Relaxed structures: R-3m NaScO2(10-14) on Fd-3m Si(110)

3 cells of NaScO2(10-14) on 3 of Si(110), with [20-2-1] along [1-1-2]; the film is strained by +2.7% and −0.6% in the plane and −0.5% along its normal. The learned potential PET-MAD placed the film on the substrate, for up to three pairs of terminations. DFT then relaxed up to 6 Å on each side of the interface, with the rest of the substrate held and the rest of the film rigid, and the same atoms of each slab alone.

The interface (6 H, 24 Na, 48 O, 24 Sc and 72 Si atoms), relaxed in r2SCAN+rVV10:
174
Lattice="3.8403 5.431 0 -7.6806 5.431 0 0 0 53.76" pbc="T T F"
H 0.008 2.223 6.557
H -5.749 4.58 6.557
H -1.909 4.58 6.557
H 1.932 4.58 6.557
H -3.832 7.654 6.557
H 0.008 7.654 6.557
Si 0.008 1.355 7.773
Si -5.753 5.451 7.772
Si -1.913 5.451 7.772
Si 1.927 5.451 7.772
Si -3.832 6.786 7.773
Si 0.008 6.786 7.773
Si -3.835 2.723 9.673
Si 0.006 2.723 9.673
Si -5.754 4.077 9.671
Si -1.914 4.077 9.671
Si 1.927 4.077 9.671
Si -3.835 8.154 9.673
Si 0.004 1.359 11.585
Si -5.758 5.435 11.587
Si -1.918 5.435 11.587
Si 1.922 5.435 11.587
Si -3.836 6.79 11.585
Si 0.004 6.79 11.585
Si -3.84 2.716 13.5
Si 0 2.716 13.5
Si -5.76 4.073 13.5
Si -1.92 4.073 13.5
Si 1.92 4.073 13.5
Si -3.84 8.146 13.5
Si 0 1.358 15.42
Si -5.76 5.431 15.42
Si -1.92 5.431 15.42
Si 1.92 5.431 15.42
Si -3.84 6.789 15.42
Si 0 6.789 15.42
Si -3.84 2.716 17.34
Si 0 2.716 17.34
Si -5.76 4.073 17.34
Si -1.92 4.073 17.34
Si 1.92 4.073 17.34
Si -3.84 8.146 17.34
Si 0 1.358 19.261
Si -5.76 5.431 19.261
Si -1.92 5.431 19.261
Si 1.92 5.431 19.261
Si -3.84 6.789 19.261
Si 0 6.789 19.261
Si -3.84 2.716 21.181
Si 0 2.716 21.181
Si -5.76 4.073 21.181
Si -1.92 4.073 21.181
Si 1.92 4.073 21.181
Si -3.84 8.146 21.181
Si 0 1.358 23.101
Si -5.76 5.431 23.101
Si -1.92 5.431 23.101
Si 1.92 5.431 23.101
Si -3.84 6.789 23.101
Si 0 6.789 23.101
Si -0.011 2.721 25.002
Si -5.757 4.075 25.014
Si -1.927 4.065 24.989
Si 0.008 8.134 25.033
Si -3.854 8.176 25.029
Si 1.902 4.093 25.091
Si -0.046 1.384 26.912
Si -5.782 5.507 26.864
Si -1.957 5.45 26.851
Si -3.842 6.806 26.946
Si 0.009 6.713 26.966
Si 1.95 5.374 27.134
Si -3.909 3.144 28.317
Si -0.147 2.732 28.77
Si -5.828 4.291 28.84
Si -1.967 4.252 28.843
Si -3.687 8.121 28.905
Si 1.901 3.856 29.064
O -3.451 7.458 30.479
O 1.901 4.213 30.778
Na 1.698 6.73 30.93
Sc -2.658 5.588 31.312
Na -3.447 10.347 31.284
Sc -0.233 3.909 31.423
Sc -5.39 7.286 31.4
Na -0.715 8.401 31.361
O -0.669 5.923 31.459
O 0.316 1.782 31.695
O -2.258 3.569 31.695
O -4.806 5.406 31.682
O -5.259 7.494 33.439
O -0.166 3.814 33.549
O -2.766 5.636 33.554
Sc 0.218 1.732 33.717
Sc -2.309 3.55 33.732
Na 2.157 4.49 33.701
Sc -4.846 5.336 33.715
Na -0.378 6.263 33.694
O -4.431 3.272 33.849
O -6.99 5.072 33.831
Na -2.936 8.056 33.776
O -1.85 1.468 33.88
O -4.944 5.266 35.847
O 0.197 1.637 35.853
O -2.383 3.45 35.864
Sc -1.934 1.369 35.974
Sc -4.492 3.176 35.974
Na -0.009 4.084 35.959
Sc -7.053 4.992 35.963
Na -2.568 5.885 35.963
Na -5.138 7.707 35.958
O 2.357 4.714 36.081
O -0.203 6.524 36.081
O -2.763 8.334 36.081
O 1.822 6.702 38.097
O -0.738 8.512 38.097
O -3.298 10.322 38.097
Na 0.355 1.895 38.213
Na -2.205 3.705 38.213
Sc 2.275 4.611 38.213
Na -4.765 5.515 38.213
Sc -0.285 6.421 38.213
Sc -2.846 8.232 38.213
O 0.165 4.33 38.329
O -2.395 6.14 38.329
O -4.955 7.95 38.329
O 2.191 4.507 40.345
O -0.369 6.318 40.345
O -2.93 8.128 40.345
Na -1.836 1.51 40.461
Na -4.397 3.321 40.461
Sc 0.083 4.227 40.461
Na -6.957 5.131 40.461
Sc -2.477 6.037 40.461
Sc -5.037 7.847 40.461
O 0.534 2.135 40.577
O -2.026 3.946 40.577
O -4.586 5.756 40.577
O -0.001 4.123 42.593
O -2.561 5.934 42.593
O -5.121 7.744 42.593
Sc 0.452 2.032 42.709
Sc -2.108 3.843 42.709
Na 2.372 4.747 42.709
Sc -4.669 5.653 42.709
Na -0.188 6.557 42.709
Na -2.748 8.368 42.709
O -1.658 1.751 42.825
O -4.218 3.562 42.825
O -6.778 5.372 42.825
O 0.376 1.922 44.824
O -2.184 3.732 44.824
O -4.744 5.542 44.824
Na 0.168 4.346 44.928
Na -2.392 6.156 44.928
Na -4.952 7.967 44.928
Sc -1.719 1.674 44.966
Sc -4.28 3.485 44.966
O 2.549 4.995 45.041
Sc -6.84 5.295 44.966
O -0.011 6.806 45.041
O -2.571 8.616 45.041
O -1.834 1.511 47.05
O -4.394 3.321 47.05
O -6.954 5.132 47.05
Sc 2.425 4.822 47.063
Sc -0.135 6.632 47.063
Sc -2.695 8.442 47.063
O 0.388 4.654 47.245
O -2.172 6.464 47.245
O -4.732 8.274 47.245
Na 0.57 2.192 47.285
Na -1.99 4.003 47.285
Na -4.551 5.813 47.285

The strained slab of R-3m NaScO2(10-14) alone (24 Na, 48 O and 24 Sc atoms), relaxed in r2SCAN+rVV10:
96
Lattice="3.8403 5.431 0 -7.6806 5.431 0 0 0 30.24" pbc="T T F"
O 1.875 4.172 7.201
O -0.686 5.982 7.2
Na 1.698 6.635 7.17
O -3.246 7.792 7.2
Na -0.863 8.445 7.169
Na -3.423 10.256 7.169
O 0.256 1.882 7.397
O -2.304 3.692 7.397
Sc -0.168 4.001 7.389
O -4.864 5.503 7.396
Sc -2.728 5.811 7.389
Sc -5.288 7.622 7.389
O -0.286 3.832 9.41
O -2.846 5.642 9.41
O -5.406 7.453 9.41
Sc 0.141 1.721 9.486
Sc -2.419 3.531 9.485
Na 2.094 4.485 9.529
Sc -4.98 5.341 9.485
Na -0.467 6.294 9.528
Na -3.028 8.105 9.529
O -1.953 1.475 9.624
O -4.513 3.285 9.624
O -7.074 5.096 9.625
O 0.081 1.636 11.628
O -2.479 3.446 11.628
O -5.039 5.257 11.628
Na -0.111 4.08 11.749
Na -2.671 5.892 11.748
Na -5.23 7.701 11.749
Sc 1.815 6.806 11.756
Sc -0.745 8.616 11.756
Sc -3.306 10.427 11.756
O 2.266 4.718 11.863
O -0.294 6.528 11.863
O -2.855 8.339 11.863
O 1.731 6.706 13.88
O -0.829 8.517 13.88
O -3.39 10.327 13.88
Na 0.264 1.899 13.995
Na -2.296 3.709 13.995
Sc 2.183 4.615 13.995
Na -4.857 5.52 13.995
Sc -0.377 6.426 13.995
Sc -2.937 8.236 13.995
O 0.074 4.334 14.111
O -2.486 6.144 14.111
O -5.046 7.955 14.111
O 2.099 4.512 16.128
O -0.461 6.322 16.128
O -3.021 8.132 16.128
Na -1.928 1.515 16.243
Na -4.488 3.325 16.243
Sc -0.008 4.231 16.244
Na -7.048 5.136 16.243
Sc -2.568 6.041 16.244
Sc -5.129 7.852 16.244
O 0.442 2.14 16.359
O -2.118 3.95 16.359
O -4.678 5.76 16.359
O -0.092 4.128 18.376
O -2.653 5.938 18.376
O -5.213 7.748 18.376
Sc 0.36 2.037 18.492
Sc -2.2 3.847 18.492
Na 2.281 4.752 18.491
Sc -4.76 5.657 18.492
Na -0.279 6.562 18.491
Na -2.84 8.372 18.491
O -1.749 1.756 18.607
O -4.309 3.566 18.607
O -6.87 5.376 18.607
O 0.285 1.926 20.607
O -2.276 3.736 20.607
O -4.836 5.547 20.607
Sc -1.811 1.679 20.748
Sc -4.371 3.489 20.748
Na 0.077 4.35 20.71
Sc -6.931 5.299 20.748
Na -2.483 6.161 20.71
Na -5.043 7.971 20.71
O 2.457 5 20.823
O -0.103 6.81 20.823
O -2.663 8.62 20.823
O -1.925 1.516 22.832
O -4.486 3.326 22.832
Sc 2.334 4.826 22.845
O -7.046 5.136 22.832
Sc -0.227 6.636 22.845
Sc -2.787 8.447 22.845
O 0.297 4.658 23.028
O -2.264 6.469 23.028
O -4.824 8.279 23.028
Na 0.478 2.197 23.068
Na -2.082 4.007 23.068
Na -4.642 5.817 23.068
